Relaxed surfaces of BiScO3 (Pnma)

Miller indices refer to the conventional cell with roughly a = 5.8 Å, b = 16.2 Å, c = 11.6 Å. A slab's termination, or an adsorbate's site, needn't be the most stable one. Unless it was free, the lattice is the bulk crystal's, which may come from another functional.

A (010) slab (16 Bi, 48 O and 16 Sc atoms), relaxed in r2SCAN:
80
Lattice="5.8054 0 0 0 11.6404 0 0 0 31.1335" pbc="T T F"
O 4.009 7.948 7.525
O 1.106 9.513 7.525
Bi 1.902 7.42 7.745
Bi 4.805 10.041 7.745
O 0.119 0.121 8.941
O 3.022 5.699 8.941
O 0.332 6.095 9.299
O 3.234 11.366 9.299
Sc 4.431 7.118 9.417
Sc 1.528 10.343 9.417
Sc 4.434 1.311 9.599
Sc 1.532 4.509 9.599
O 2.391 8.353 9.642
O 5.294 9.107 9.642
O 0.135 2.927 10.029
O 3.038 2.893 10.029
O 4.819 0.858 11.52
Bi 1.195 1.709 11.472
Bi 4.098 4.111 11.472
O 1.917 4.962 11.52
O 3.962 7.03 11.495
Bi 1.799 7.269 11.505
Bi 4.701 10.191 11.505
O 1.059 10.43 11.495
O 0.15 2.885 12.959
O 3.053 2.935 12.959
O 2.497 8.379 13.387
O 5.399 9.081 13.387
Sc 4.463 7.216 13.544
Sc 1.56 10.244 13.544
Sc 4.372 1.42 13.581
Sc 1.469 4.401 13.581
O 0.27 6.04 13.757
O 3.173 11.421 13.757
O 0.139 0.068 14.069
O 3.042 5.752 14.069
Bi 1.842 7.276 15.265
Bi 4.745 10.185 15.265
O 4.614 1.984 15.554
O 1.712 3.837 15.554
O 4.094 7.804 15.579
O 1.191 9.657 15.579
Bi 1.061 1.455 15.868
Bi 3.963 4.365 15.868
O 2.763 5.888 17.064
O 5.666 11.573 17.064
O 2.633 0.22 17.377
O 5.535 5.601 17.377
Sc 4.245 1.396 17.59
Sc 1.343 4.424 17.59
Sc 4.336 7.24 17.553
Sc 1.433 10.221 17.553
O 0.406 2.559 17.746
O 3.309 3.261 17.746
O 2.752 8.706 18.174
O 5.655 8.755 18.174
O 4.746 1.21 19.638
Bi 1.104 1.449 19.628
Bi 4.007 4.371 19.628
O 1.843 4.61 19.638
O 3.889 6.678 19.613
O 0.986 10.782 19.613
Bi 1.708 7.529 19.661
Bi 4.61 9.931 19.661
O 2.767 8.747 21.105
O 5.67 8.713 21.105
O 0.512 2.533 21.492
O 3.415 3.287 21.492
Sc 4.274 7.131 21.535
Sc 1.371 10.329 21.535
Sc 4.277 1.298 21.717
Sc 1.374 4.522 21.717
O 2.571 0.275 21.835
O 5.474 5.546 21.835
O 2.784 5.941 22.193
O 5.687 11.519 22.193
Bi 1.001 1.6 23.388
Bi 3.904 4.22 23.388
O 4.699 2.128 23.609
O 1.796 3.693 23.609

A (010) slab (16 Bi, 48 O and 16 Sc atoms), relaxed in r2SCAN with the first 32 atoms held:
80
Lattice="5.8054 0 0 0 11.6404 0 0 0 29.6222" pbc="T T F"
O 0.287 6.058 11.835
O 3.189 11.403 11.835
Sc 4.358 1.431 11.995
Sc 1.456 4.389 11.995
Sc 4.473 7.227 12.022
Sc 1.57 10.234 12.022
O 2.493 8.361 12.199
O 5.396 9.099 12.199
O 0.158 2.858 12.559
O 3.06 2.962 12.559
O 4.822 0.874 14.06
Bi 1.116 1.654 14.06
Bi 4.019 4.166 14.06
O 1.919 4.946 14.06
O 3.979 6.982 14.06
Bi 1.812 7.214 14.06
Bi 4.715 10.247 14.06
O 1.076 10.479 14.06
O 0.158 2.858 15.562
O 3.06 2.962 15.562
O 2.493 8.361 15.921
O 5.396 9.099 15.921
Sc 4.358 1.431 16.125
Sc 1.456 4.389 16.125
Sc 4.473 7.227 16.099
Sc 1.57 10.234 16.099
O 0.287 6.058 16.285
O 3.189 11.403 16.285
O 0.144 0.069 16.618
O 3.047 5.751 16.618
Bi 1.856 7.272 17.821
Bi 4.759 10.189 17.821
O 2.841 8.687 7.701
O 5.744 8.774 7.701
O 0.252 2.59 7.898
O 3.155 3.23 7.898
Sc 4.226 1.482 8.105
Sc 1.323 4.338 8.105
Sc 4.358 7.425 8.057
Sc 1.455 10.036 8.057
O 2.602 0.23 8.195
O 5.505 5.59 8.195
O 2.758 5.878 8.506
O 5.66 11.583 8.506
Bi 1.203 1.411 9.461
Bi 4.105 4.409 9.461
O 4.367 1.903 10.04
O 1.464 3.918 10.04
O 4.126 7.761 10.049
O 1.223 9.699 10.049
Bi 1.902 7.223 10.212
Bi 4.805 10.238 10.212
O 0.143 0.079 11.546
O 3.046 5.741 11.546
O 4.641 1.979 18.174
O 1.739 3.841 18.174
O 4.143 7.77 18.167
O 1.24 9.691 18.167
Bi 0.983 1.419 18.309
Bi 3.886 4.402 18.309
O 2.788 5.878 19.598
O 5.69 11.583 19.598
Sc 4.372 7.316 20.146
Sc 1.469 10.144 20.146
Sc 4.3 1.443 20.225
Sc 1.398 4.377 20.225
O 2.522 0.386 20.32
O 5.425 5.434 20.32
O 0.471 2.503 20.439
O 3.374 3.317 20.439
O 2.811 8.679 20.716
O 5.714 8.781 20.716
Bi 1.23 1.19 22.029
Bi 4.133 4.63 22.029
O 4.872 0.86 22.129
O 1.97 4.96 22.129
Bi 1.84 7.29 22.135
Bi 4.742 10.17 22.135
O 3.934 6.777 22.172
O 1.032 10.683 22.172
